Relaxed structures: Fm-3m CaO(100) on R-3m CdCN2(01-12)

3 cells of CaO(100) on 2 of CdCN2(01-12), with [011] along [2-1-10]; the film is strained by +4.2% and +3.7% in the plane and −1.6% along its normal. The learned potential PET-MAD placed the film on the substrate, for up to three pairs of terminations. DFT then relaxed up to 6 Å on each side of the interface, with the rest of the substrate held and the rest of the film rigid, and the same atoms of each slab alone.

The strained slab of Fm-3m CaO(100) alone (24 Ca and 24 O atoms), relaxed in r2SCAN+rVV10:
48
Lattice="3.5329 0 0 0 10.5452 0 0 0 30.24" pbc="T T F"
Ca 1.772 0.565 6.929
O 0.004 2.322 6.943
Ca 1.772 4.08 6.929
O 0.004 5.837 6.943
Ca 1.772 7.595 6.929
O 0.004 9.352 6.943
O 1.772 0.565 9.227
Ca 0.005 2.322 9.237
O 1.772 4.08 9.227
Ca 0.005 5.837 9.237
O 1.772 7.595 9.227
Ca 0.005 9.352 9.237
Ca 1.772 0.566 11.585
O 0.005 2.323 11.585
Ca 1.772 4.081 11.585
O 0.005 5.838 11.585
Ca 1.772 7.596 11.585
O 0.005 9.353 11.585
O 1.772 0.566 13.942
Ca 0.005 2.323 13.942
O 1.772 4.081 13.942
Ca 0.005 5.838 13.942
O 1.772 7.596 13.942
Ca 0.005 9.353 13.942
Ca 1.772 0.566 16.299
O 0.005 2.323 16.299
Ca 1.772 4.081 16.299
O 0.005 5.838 16.299
Ca 1.772 7.596 16.299
O 0.005 9.353 16.299
O 1.772 0.566 18.657
Ca 0.005 2.323 18.657
O 1.772 4.081 18.657
Ca 0.005 5.838 18.657
O 1.772 7.596 18.657
Ca 0.005 9.353 18.657
Ca 1.774 0.566 21.011
O 0.002 2.322 21.006
Ca 1.774 4.081 21.011
O 0.002 5.837 21.006
Ca 1.774 7.596 21.011
O 0.002 9.352 21.006
O 1.77 0.561 23.302
Ca 0.006 2.321 23.321
O 1.77 4.077 23.302
Ca 0.006 5.836 23.321
O 1.77 7.592 23.302
Ca 0.006 9.351 23.321
